Relaxed surfaces of Ba2Au2Bi (Immm)

Miller indices refer to the conventional cell with roughly a = 5.0 Å, b = 7.0 Å, c = 9.2 Å. A slab's termination, or an adsorbate's site, needn't be the most stable one. Unless it was free, the lattice is the bulk crystal's, which may come from another functional.

A (010) slab with C added as an adsorbate (6 Au, 6 Ba, 3 Bi and 1 C atoms), relaxed in RPBE with the first 10 atoms held:
16
Lattice="5.1489 0 0 0 9.2871 0 0 0 25.7561" pbc="T T F"
Au 0 0 6.623
Ba 2.574 2.052 8.004
Ba 2.574 7.235 8.004
Bi 0 4.644 8.43
Au 0 0 9.525
Au 2.574 4.644 10.229
Bi 2.574 0 11.628
Ba 0 2.656 11.628
Ba 0 6.631 11.628
Au 2.574 4.644 13.027
Au 0.009 0 13.758
C 2.576 4.644 15.051
Bi 0.002 4.644 15.213
Ba 2.578 1.975 15.509
Ba 2.578 7.312 15.509
Au 0.001 0 16.731

A (010) slab (6 Au, 6 Ba and 3 Bi atoms), relaxed in RPBE with the first 10 atoms held:
15
Lattice="5.1489 0 0 0 9.2871 0 0 0 25.7561" pbc="T T F"
Au 0 0 6.623
Ba 2.574 2.052 8.004
Ba 2.574 7.235 8.004
Bi 0 4.644 8.43
Au 0 0 9.525
Au 2.574 4.644 10.229
Bi 2.574 0 11.628
Ba 0 2.656 11.628
Ba 0 6.631 11.628
Au 2.574 4.644 13.027
Au 5.146 0 13.715
Bi 5.145 4.644 14.839
Ba 2.57 2.069 15.279
Ba 2.57 7.218 15.279
Au 5.144 0 16.636

A (010) slab with N added as an adsorbate (6 Au, 6 Ba, 3 Bi and 1 N atoms), relaxed in RPBE with the first 10 atoms held:
16
Lattice="5.1489 0 0 0 9.2871 0 0 0 25.7561" pbc="T T F"
Au 0 0 6.623
Ba 2.574 2.052 8.004
Ba 2.574 7.235 8.004
Bi 0 4.644 8.43
Au 0 0 9.525
Au 2.574 4.644 10.229
Bi 2.574 0 11.628
Ba 0 2.656 11.628
Ba 0 6.631 11.628
Au 2.574 4.644 13.027
Au 0.031 0 13.716
Bi 0.015 4.644 14.975
N 2.39 4.644 15.151
Ba 2.553 2.113 15.479
Ba 2.553 7.174 15.479
Au 5.133 0 16.628

A (010) slab with N added as an adsorbate (6 Au, 6 Ba, 3 Bi and 1 N atoms), relaxed in RPBE with the first 10 atoms held:
16
Lattice="5.1489 0 0 0 9.2871 0 0 0 25.7561" pbc="T T F"
Au 0 0 6.623
Ba 2.574 2.052 8.004
Ba 2.574 7.235 8.004
Bi 0 4.644 8.43
Au 0 0 9.525
Au 2.574 4.644 10.229
Bi 2.574 0 11.628
Ba 0 2.656 11.628
Ba 0 6.631 11.628
Au 2.574 4.644 13.027
Au 0 9.285 13.711
Bi 0 4.64 14.97
N 2.574 4.64 15.15
Ba 2.574 2.114 15.482
Ba 2.574 7.166 15.487
Au 0 9.285 16.628

A (010) slab (6 Au, 6 Ba and 3 Bi atoms), relaxed in r2SCAN:
15
Lattice="5.0593 0 0 0 9.0918 0 0 0 25.4818" pbc="T T F"
Au 0 0 7.922
Ba 2.53 1.989 9.182
Ba 2.53 7.103 9.182
Bi 0 4.546 9.605
Au 0 0 10.716
Au 2.53 4.546 11.368
Bi 2.53 0 12.741
Ba 0 2.612 12.741
Ba 0 6.48 12.741
Au 2.53 4.546 14.113
Au 0 0 14.766
Bi 0 4.546 15.877
Ba 2.53 1.989 16.3
Ba 2.53 7.103 16.3
Au 0 0 17.56

A (010) slab with CO2H added as an adsorbate (12 Au, 12 Ba, 6 Bi, 1 C, 1 H and 2 O atoms), relaxed in r2SCAN with the first 18 atoms held:
34
Lattice="-10.1186 0 0 -5.0593 -9.0918 0 0 0 25.4818" pbc="T T F"
Au -5.059 0 6.672
Au 0 0 6.672
Ba -12.648 -7.103 7.932
Ba -7.589 -7.103 7.932
Ba -7.589 -1.989 7.932
Ba -2.53 -1.989 7.932
Bi -10.119 -4.546 8.355
Bi -5.059 -4.546 8.355
Au -5.059 0 9.466
Au 0 0 9.466
Au -7.589 -4.546 10.118
Au -2.53 -4.546 10.118
Ba -10.119 -6.48 11.491
Ba -5.059 -6.48 11.491
Ba -10.119 -2.612 11.491
Ba -5.059 -2.612 11.491
Bi -7.589 0 11.491
Bi -2.53 0 11.491
Au -12.634 -4.547 12.856
Au -7.581 -4.548 12.856
Au -5.654 -9.084 13.581
Au -5.13 -0.016 13.571
Bi -4.978 -4.644 14.622
Bi -10.064 -4.461 14.624
Ba -7.638 -7.028 15.121
Ba -2.588 -2.048 15.136
Ba -12.419 -7.009 15.187
Ba -7.364 -2.15 15.28
Au -14.751 -9.078 15.969
Au -9.815 -9.045 16.413
C -8.281 -0.147 17.506
O -7.734 -1.199 17.832
O -12.813 -8.074 18.009
H -12.032 -8.323 18.546

A (010) slab with CO2H added as an adsorbate (12 Au, 12 Ba, 6 Bi, 1 C, 1 H and 2 O atoms), relaxed in r2SCAN with the first 18 atoms held:
34
Lattice="-10.1186 0 0 -5.0593 -9.0918 0 0 0 25.4818" pbc="T T F"
Au -5.059 0 6.672
Au 0 0 6.672
Ba -12.648 -7.103 7.932
Ba -7.589 -7.103 7.932
Ba -7.589 -1.989 7.932
Ba -2.53 -1.989 7.932
Bi -10.119 -4.546 8.355
Bi -5.059 -4.546 8.355
Au -5.059 0 9.466
Au 0 0 9.466
Au -7.589 -4.546 10.118
Au -2.53 -4.546 10.118
Ba -10.119 -6.48 11.491
Ba -5.059 -6.48 11.491
Ba -10.119 -2.612 11.491
Ba -5.059 -2.612 11.491
Bi -7.589 0 11.491
Bi -2.53 0 11.491
Au -7.602 -4.531 12.851
Au -2.523 -4.53 12.863
Au -15.148 -9.055 13.534
Au -4.531 -0.032 13.597
Bi -10.128 -4.574 14.628
Bi -5.122 -4.422 14.624
Ba -7.711 -1.944 14.998
Ba -7.516 -7.023 15.105
Ba -2.45 -2.029 15.102
Ba -12.866 -6.902 15.325
Au -10.481 -8.967 16.05
Au -0.214 -0.006 16.38
C -11.523 -8.475 17.796
O -12.28 -7.502 17.875
O -6.254 -0.118 18.903
H -11.842 -8.806 19.617

A (010) slab with CO2H added as an adsorbate (12 Au, 12 Ba, 6 Bi, 1 C, 1 H and 2 O atoms), relaxed in r2SCAN with the first 18 atoms held:
34
Lattice="-10.1186 0 0 -5.0593 -9.0918 0 0 0 25.4818" pbc="T T F"
Au -5.059 0 6.672
Au 0 0 6.672
Ba -12.648 -7.103 7.932
Ba -7.589 -7.103 7.932
Ba -7.589 -1.989 7.932
Ba -2.53 -1.989 7.932
Bi -10.119 -4.546 8.355
Bi -5.059 -4.546 8.355
Au -5.059 0 9.466
Au 0 0 9.466
Au -7.589 -4.546 10.118
Au -2.53 -4.546 10.118
Ba -10.119 -6.48 11.491
Ba -5.059 -6.48 11.491
Ba -10.119 -2.612 11.491
Ba -5.059 -2.612 11.491
Bi -7.589 0 11.491
Bi -2.53 0 11.491
Au -12.648 -4.564 12.915
Au -7.589 -4.589 12.855
Au -14.978 -9.077 13.46
Au -10.318 -9.077 13.46
Bi -10.043 -4.642 14.558
Bi -5.133 -4.642 14.558
Ba -7.588 -7.377 14.905
Ba -7.588 -2.095 15.082
Ba -12.647 -7.035 15.316
Ba -2.528 -2.702 16.103
Au -10.215 -0.248 16.192
Au -4.961 -0.25 16.193
O -12.641 -5.368 17.254
C -12.625 -4.803 18.393
O -2.505 -3.569 18.562
H -12.612 -5.46 19.28

A (010) slab with CO2H added as an adsorbate (12 Au, 12 Ba, 6 Bi, 1 C, 1 H and 2 O atoms), relaxed in r2SCAN with the first 18 atoms held:
34
Lattice="-10.1186 0 0 -5.0593 -9.0918 0 0 0 25.4818" pbc="T T F"
Au -5.059 0 6.672
Au 0 0 6.672
Ba -12.648 -7.103 7.932
Ba -7.589 -7.103 7.932
Ba -7.589 -1.989 7.932
Ba -2.53 -1.989 7.932
Bi -10.119 -4.546 8.355
Bi -5.059 -4.546 8.355
Au -5.059 0 9.466
Au 0 0 9.466
Au -7.589 -4.546 10.118
Au -2.53 -4.546 10.118
Ba -10.119 -6.48 11.491
Ba -5.059 -6.48 11.491
Ba -10.119 -2.612 11.491
Ba -5.059 -2.612 11.491
Bi -7.589 0 11.491
Bi -2.53 0 11.491
Au -7.59 -4.547 12.857
Au -2.53 -4.547 12.895
Au -10.114 -0.001 13.453
Au -5.068 -0.001 13.453
Bi -10.057 -4.55 14.562
Bi -5.123 -4.55 14.562
Ba -7.59 -7.151 15.003
Ba -7.59 -1.954 15.01
Ba -12.65 -6.903 15.46
Ba -2.531 -2.211 15.484
Au -5.057 -0.007 16.223
Au -0.004 -0.009 16.223
O -12.649 -5.677 17.636
O -2.529 -3.442 17.657
C -12.648 -4.565 18.215
H -12.647 -4.576 19.32

A (010) slab (12 Au, 12 Ba and 6 Bi atoms), relaxed in r2SCAN with the first 18 atoms held:
30
Lattice="-10.1186 0 0 -5.0593 -9.0918 0 0 0 25.4818" pbc="T T F"
Au -5.059 0 6.672
Au 0 0 6.672
Ba -12.648 -7.103 7.932
Ba -7.589 -7.103 7.932
Ba -7.589 -1.989 7.932
Ba -2.53 -1.989 7.932
Bi -10.119 -4.546 8.355
Bi -5.059 -4.546 8.355
Au -5.059 0 9.466
Au 0 0 9.466
Au -7.589 -4.546 10.118
Au -2.53 -4.546 10.118
Ba -10.119 -6.48 11.491
Ba -5.059 -6.48 11.491
Ba -10.119 -2.612 11.491
Ba -5.059 -2.612 11.491
Bi -7.589 0 11.491
Bi -2.53 0 11.491
Au -7.589 -4.546 12.863
Au -2.529 -4.542 12.862
Au -5.048 0 13.502
Au -0.01 -0.001 13.502
Bi -10.117 -4.545 14.626
Bi -5.059 -4.545 14.626
Ba -12.647 -7.097 15.052
Ba -7.588 -7.098 15.06
Ba -7.588 -1.99 15.052
Ba -2.528 -1.993 15.063
Au -15.17 -9.086 16.301
Au -10.125 -9.088 16.301

A (010) slab with H added as an adsorbate (12 Au, 12 Ba, 6 Bi and 1 H atoms), relaxed in r2SCAN with the first 18 atoms held:
31
Lattice="-10.1186 0 0 -5.0593 -9.0918 0 0 0 25.4818" pbc="T T F"
Au -5.059 0 6.672
Au 0 0 6.672
Ba -12.648 -7.103 7.932
Ba -7.589 -7.103 7.932
Ba -7.589 -1.989 7.932
Ba -2.53 -1.989 7.932
Bi -10.119 -4.546 8.355
Bi -5.059 -4.546 8.355
Au -5.059 0 9.466
Au 0 0 9.466
Au -7.589 -4.546 10.118
Au -2.53 -4.546 10.118
Ba -10.119 -6.48 11.491
Ba -5.059 -6.48 11.491
Ba -10.119 -2.612 11.491
Ba -5.059 -2.612 11.491
Bi -7.589 0 11.491
Bi -2.53 0 11.491
Au -12.642 -4.545 12.86
Au -7.582 -4.547 12.86
Au -10.113 0 13.534
Au -5.644 0 13.599
Bi -10.064 -4.622 14.633
Bi -5.005 -4.47 14.633
Ba -7.391 -7.052 15.12
Ba -12.703 -7.036 15.138
Ba -7.644 -2.055 15.138
Ba -2.332 -2.04 15.12
Au -4.572 0 15.994
Au -9.904 0 16.388
H -3.559 0 17.304

A (010) slab with H added as an adsorbate (12 Au, 12 Ba, 6 Bi and 1 H atoms), relaxed in r2SCAN with the first 18 atoms held:
31
Lattice="-10.1186 0 0 -5.0593 -9.0918 0 0 0 25.4818" pbc="T T F"
Au -5.059 0 6.672
Au 0 0 6.672
Ba -12.648 -7.103 7.932
Ba -7.589 -7.103 7.932
Ba -7.589 -1.989 7.932
Ba -2.53 -1.989 7.932
Bi -10.119 -4.546 8.355
Bi -5.059 -4.546 8.355
Au -5.059 0 9.466
Au 0 0 9.466
Au -7.589 -4.546 10.118
Au -2.53 -4.546 10.118
Ba -10.119 -6.48 11.491
Ba -5.059 -6.48 11.491
Ba -10.119 -2.612 11.491
Ba -5.059 -2.612 11.491
Bi -7.589 0 11.491
Bi -2.53 0 11.491
Au -7.589 -4.559 12.868
Au -2.53 -4.533 12.868
Au -5.003 0 13.434
Au -0.056 0 13.434
Bi -10.119 -4.546 14.593
Bi -5.059 -4.546 14.593
Ba -12.648 -7.118 15.113
Ba -7.589 -7.113 15.077
Ba -7.589 -1.974 15.113
Ba -2.53 -1.979 15.077
Au -5.029 0 16.201
Au -0.03 0 16.201
H -7.589 0 16.655

A (010) slab with S added as an adsorbate (12 Au, 12 Ba, 6 Bi and 1 S atoms), relaxed in r2SCAN with the first 18 atoms held:
31
Lattice="-10.1186 0 0 -5.0593 -9.0918 0 0 0 25.4818" pbc="T T F"
Au -5.059 0 6.672
Au 0 0 6.672
Ba -12.648 -7.103 7.932
Ba -7.589 -7.103 7.932
Ba -7.589 -1.989 7.932
Ba -2.53 -1.989 7.932
Bi -10.119 -4.546 8.355
Bi -5.059 -4.546 8.355
Au -5.059 0 9.466
Au 0 0 9.466
Au -7.589 -4.546 10.118
Au -2.53 -4.546 10.118
Ba -10.119 -6.48 11.491
Ba -5.059 -6.48 11.491
Ba -10.119 -2.612 11.491
Ba -5.059 -2.612 11.491
Bi -7.589 0 11.491
Bi -2.53 0 11.491
Au -7.589 -4.606 12.857
Au -2.53 -4.486 12.857
Au -9.414 -9.087 13.672
Au -5.764 -9.087 13.672
Bi -10.118 -4.543 14.604
Bi -5.06 -4.543 14.604
Ba -12.648 -7.036 14.967
Ba -7.589 -2.049 14.967
Ba -7.589 -6.954 15.434
Ba -2.53 -2.131 15.436
Au -14.865 -9.087 16.126
Au -10.432 -9.087 16.126
S -12.648 -9.089 17.313

A (010) slab with S added as an adsorbate (12 Au, 12 Ba, 6 Bi and 1 S atoms), relaxed in r2SCAN with the first 18 atoms held:
31
Lattice="-10.1186 0 0 -5.0593 -9.0918 0 0 0 25.4818" pbc="T T F"
Au -5.059 0 6.672
Au 0 0 6.672
Ba -12.648 -7.103 7.932
Ba -7.589 -7.103 7.932
Ba -7.589 -1.989 7.932
Ba -2.53 -1.989 7.932
Bi -10.119 -4.546 8.355
Bi -5.059 -4.546 8.355
Au -5.059 0 9.466
Au 0 0 9.466
Au -7.589 -4.546 10.118
Au -2.53 -4.546 10.118
Ba -10.119 -6.48 11.491
Ba -5.059 -6.48 11.491
Ba -10.119 -2.612 11.491
Ba -5.059 -2.612 11.491
Bi -7.589 0 11.491
Bi -2.53 0 11.491
Au -12.646 -4.587 12.863
Au -7.586 -4.502 12.862
Au -0.065 0 13.453
Au -10.872 -9.09 13.668
Bi -10.092 -4.594 14.585
Bi -5.035 -4.498 14.584
Ba -7.49 -7.028 15.123
Ba -2.43 -2.068 15.135
Ba -12.711 -7.002 15.335
Ba -7.653 -2.087 15.33
Au -4.753 0 16.066
Au -10.116 0.001 16.221
S -7.733 -9.088 17.331

A (010) slab with H added as an adsorbate (6 Au, 6 Ba, 3 Bi and 1 H atoms), relaxed in RPBE with the first 10 atoms held:
16
Lattice="5.1489 0 0 0 9.2871 0 0 0 25.7561" pbc="T T F"
Au 0 0 6.623
Ba 2.574 2.052 8.004
Ba 2.574 7.235 8.004
Bi 0 4.644 8.43
Au 0 0 9.525
Au 2.574 4.644 10.229
Bi 2.574 0 11.628
Ba 0 2.656 11.628
Ba 0 6.631 11.628
Au 2.574 4.644 13.027
Au 4.58 9.286 13.849
Bi 0.008 4.644 14.85
Ba 2.577 2.148 15.361
Ba 2.575 7.142 15.359
Au 0.392 0.004 16.376
H 1.262 0.014 17.79
